Relaxed structures: I4/mcm CoSn2(101) on I4/mmm Ba2PbO4(001)

4 cells of CoSn2(101) on 6 of Ba2PbO4(001), with [10-1] along [010]; the film is strained by +3.9% and +2.8% in the plane and −2.7% along its normal. The learned potential PET-MAD placed the film on the substrate, for up to three pairs of terminations. DFT then relaxed up to 6 Å on each side of the interface, with the rest of the substrate held and the rest of the film rigid, and the same atoms of each slab alone.

The interface (36 Ba, 24 Co, 72 O, 18 Pb and 48 Sn atoms), relaxed in r2SCAN+rVV10:
198
Lattice="8.6206 0 0 0 12.931 0 0 0 44.8" pbc="T T F"
O 4.304 0.004 7.135
O 8.615 0.004 7.135
O 4.304 4.314 7.135
O 8.615 4.314 7.135
O 4.304 8.624 7.135
O 8.615 8.624 7.135
Ba 2.155 2.153 7.352
Ba 6.465 2.153 7.352
Ba 2.155 6.463 7.352
Ba 6.465 6.463 7.352
Ba 2.155 10.774 7.352
Ba 6.465 10.774 7.352
Pb 4.308 0.002 9.262
Pb 8.619 0.002 9.262
O 4.3 2.157 9.252
O 8.61 2.157 9.252
O 2.152 4.306 9.254
Pb 4.308 4.312 9.262
O 6.463 4.306 9.254
Pb 8.619 4.312 9.262
O 4.3 6.467 9.252
O 8.61 6.467 9.252
O 2.152 8.616 9.254
Pb 4.308 8.623 9.262
O 6.463 8.616 9.254
Pb 8.619 8.623 9.262
O 4.3 10.777 9.252
O 8.61 10.777 9.252
O 2.152 12.927 9.254
O 6.463 12.927 9.254
Ba 2.148 2.151 11.185
Ba 6.458 2.151 11.185
Ba 2.148 6.462 11.185
Ba 6.458 6.462 11.185
Ba 2.148 10.772 11.185
Ba 6.458 10.772 11.185
O 4.309 0.007 11.419
O 8.619 0.007 11.419
O 4.309 4.317 11.419
O 8.619 4.317 11.419
O 4.309 8.628 11.419
O 8.619 8.628 11.419
O 2.155 2.155 13.718
O 6.466 2.155 13.718
O 2.155 6.465 13.718
O 6.466 6.465 13.718
O 2.155 10.776 13.718
O 6.466 10.776 13.718
Ba 0 0 13.962
Ba 4.31 0 13.962
Ba 0 4.31 13.962
Ba 4.31 4.31 13.962
Ba 0 8.621 13.962
Ba 4.31 8.621 13.962
O 2.155 0 15.879
O 6.466 0 15.879
O 0 2.155 15.879
Pb 2.155 2.155 15.879
O 4.31 2.155 15.879
Pb 6.466 2.155 15.879
O 2.155 4.31 15.879
O 6.466 4.31 15.879
O 0 6.465 15.879
Pb 2.155 6.465 15.879
O 4.31 6.465 15.879
Pb 6.466 6.465 15.879
O 2.155 8.621 15.879
O 6.466 8.621 15.879
O 0 10.776 15.879
Pb 2.155 10.776 15.879
O 4.31 10.776 15.879
Pb 6.466 10.776 15.879
Ba 0 0 17.796
Ba 4.31 0 17.796
Ba 0 4.31 17.796
Ba 4.31 4.31 17.796
Ba 0 8.621 17.796
Ba 4.31 8.621 17.796
O 2.155 2.155 18.04
O 6.466 2.155 18.04
O 2.155 6.465 18.04
O 6.466 6.465 18.04
O 2.155 10.776 18.04
O 6.466 10.776 18.04
O 0.084 0.106 20.249
O 4.478 4.418 20.314
O 8.446 4.477 20.331
O 0.19 8.405 20.346
O 4.265 12.82 20.314
O 4.129 8.619 20.371
Ba 2.154 2.111 20.585
Ba 6.471 2.209 20.572
Ba 6.465 6.433 20.58
Ba 2.181 6.515 20.566
Ba 2.207 10.749 20.581
Ba 6.386 10.796 20.606
Pb 0.017 0.012 22.404
Pb 4.298 0.003 22.524
O 4.322 2.151 22.461
O 8.602 2.164 22.545
O 2.189 4.322 22.514
Pb 4.321 4.294 22.502
Pb 8.594 4.341 22.523
Pb 0.022 8.597 22.53
O 6.423 8.625 22.511
O 0.025 10.796 22.484
O 6.444 0.017 22.568
Pb 4.306 8.638 22.587
O 4.282 10.784 22.626
O 2.177 0.021 22.693
O 6.412 4.294 22.841
O 4.312 6.463 22.767
O 2.222 8.592 22.988
O 8.598 6.456 23.071
Ba 6.58 2.034 24.462
Ba 2.131 2.166 24.488
Ba 2.243 6.285 24.514
Ba 6.5 10.901 24.474
Ba 6.336 6.503 24.579
Ba 2.008 10.858 24.556
O 4.033 4.151 24.912
O 4.415 0.106 24.971
O 4.809 8.763 25.088
O 0.021 0.118 25.168
O 0.072 3.707 25.326
O 8.539 9.658 25.443
Sn 4.469 3.607 26.877
Sn 4.48 9.487 27.009
Sn 4.126 12.858 27.032
Sn 0.433 0.439 27.131
Sn 8.214 3.46 27.282
Sn 0.137 6.717 27.301
Sn 8.202 9.706 27.423
Co 6.33 5.201 27.734
Co 2.233 8.379 27.741
Co 6.203 11.376 27.693
Co 2.671 1.889 27.797
Sn 3.936 6.431 27.775
Sn 6.468 0.746 28.913
Sn 2.112 10.656 28.866
Sn 2.166 4.144 28.965
Sn 6.536 7.347 29.091
Co 8.336 11.78 29.174
Co 8.386 5.12 29.411
Co 4.161 1.892 29.539
Co 4.125 8.294 29.577
Sn 5.863 3.954 29.814
Sn 1.596 0.835 29.861
Sn 1.535 7.287 29.894
Sn 5.699 10.429 29.852
Sn 8.487 9.517 31.042
Sn 8.511 2.982 31.055
Sn 4.192 6.178 31.111
Sn 4.202 12.702 31.098
Co 6.045 1.887 31.406
Co 1.584 5.137 31.428
Co 6.05 8.389 31.427
Co 1.565 11.625 31.35
Sn 3.361 3.055 31.712
Sn 7.682 6.224 31.735
Sn 3.293 9.52 31.703
Sn 7.681 12.705 31.658
Sn 1.735 0.802 33.102
Sn 6.045 4.035 33.102
Sn 1.735 7.268 33.102
Sn 6.045 10.5 33.102
Co 7.745 1.88 33.394
Co 3.435 5.112 33.394
Co 7.745 8.345 33.394
Co 3.435 11.578 33.394
Sn 5.202 0.821 33.796
Sn 0.892 4.054 33.796
Sn 5.202 7.286 33.796
Sn 0.892 10.519 33.796
Sn 3.556 3.009 35.017
Sn 7.866 6.241 35.017
Sn 3.556 9.474 35.017
Sn 7.866 12.707 35.017
Co 0.94 1.893 35.352
Co 5.25 5.125 35.352
Co 0.94 8.358 35.352
Co 5.25 11.591 35.352
Sn 7.09 2.893 35.82
Sn 2.78 6.125 35.82
Sn 7.09 9.358 35.82
Sn 2.78 12.591 35.82
Sn 5.325 0.609 37.236
Co 2.848 1.929 37.153
Sn 1.015 3.842 37.236
Co 7.158 5.162 37.153
Sn 5.325 7.075 37.236
Co 2.848 8.394 37.153
Sn 1.015 10.307 37.236
Co 7.158 11.627 37.153
Sn 0.543 0.492 37.717
Sn 4.854 3.725 37.717
Sn 0.543 6.957 37.717
Sn 4.854 10.19 37.717

The strained slab of I4/mcm CoSn2(101) alone (24 Co and 48 Sn atoms), relaxed in r2SCAN+rVV10:
72
Lattice="8.6206 0 0 0 12.931 0 0 0 24" pbc="T T F"
Sn 0.193 0.057 6.695
Sn 4.503 3.287 6.697
Sn 0.194 6.523 6.695
Sn 4.503 9.753 6.697
Co 2.173 1.891 7.208
Sn 8.304 3.208 7.159
Co 6.479 5.12 7.206
Sn 3.995 6.44 7.16
Co 2.173 8.357 7.208
Sn 8.304 9.673 7.16
Co 6.479 11.586 7.206
Sn 3.995 12.906 7.16
Sn 6.559 0.903 8.55
Sn 2.245 4.139 8.548
Sn 6.559 7.368 8.55
Sn 2.245 10.604 8.548
Co 4.099 1.909 9.059
Co 8.403 5.143 9.058
Co 4.099 8.374 9.059
Co 8.403 11.608 9.058
Sn 1.508 0.81 9.37
Sn 5.819 4.042 9.371
Sn 1.509 7.275 9.37
Sn 5.819 10.507 9.371
Sn 8.485 2.998 10.633
Sn 4.174 6.23 10.633
Sn 8.485 9.463 10.633
Sn 4.174 12.695 10.633
Co 5.937 1.929 10.983
Co 1.626 5.162 10.981
Co 5.937 8.394 10.982
Co 1.627 11.628 10.981
Sn 3.333 3.037 11.292
Sn 7.644 6.269 11.294
Sn 3.333 9.502 11.292
Sn 7.644 12.734 11.294
Sn 1.721 0.814 12.671
Sn 6.031 4.047 12.671
Sn 1.721 7.28 12.671
Sn 6.031 10.512 12.671
Co 7.731 1.892 12.963
Co 3.421 5.124 12.963
Co 7.731 8.357 12.963
Co 3.421 11.59 12.963
Sn 5.188 0.833 13.364
Sn 0.878 4.066 13.364
Sn 5.188 7.298 13.364
Sn 0.878 10.531 13.364
Sn 3.542 3.021 14.585
Sn 7.852 6.253 14.585
Sn 3.542 9.486 14.585
Sn 7.852 12.719 14.585
Co 0.925 1.905 14.92
Co 5.236 5.137 14.92
Co 0.925 8.37 14.92
Co 5.236 11.603 14.92
Sn 7.075 2.905 15.389
Sn 2.765 6.137 15.389
Sn 7.075 9.37 15.389
Sn 2.765 12.603 15.389
Co 2.834 1.941 16.721
Co 7.144 5.174 16.721
Co 2.834 8.406 16.721
Co 7.144 11.639 16.721
Sn 5.311 0.621 16.804
Sn 1 3.854 16.804
Sn 5.311 7.087 16.804
Sn 1 10.319 16.804
Sn 0.529 0.504 17.286
Sn 4.839 3.737 17.286
Sn 0.529 6.969 17.286
Sn 4.839 10.202 17.286
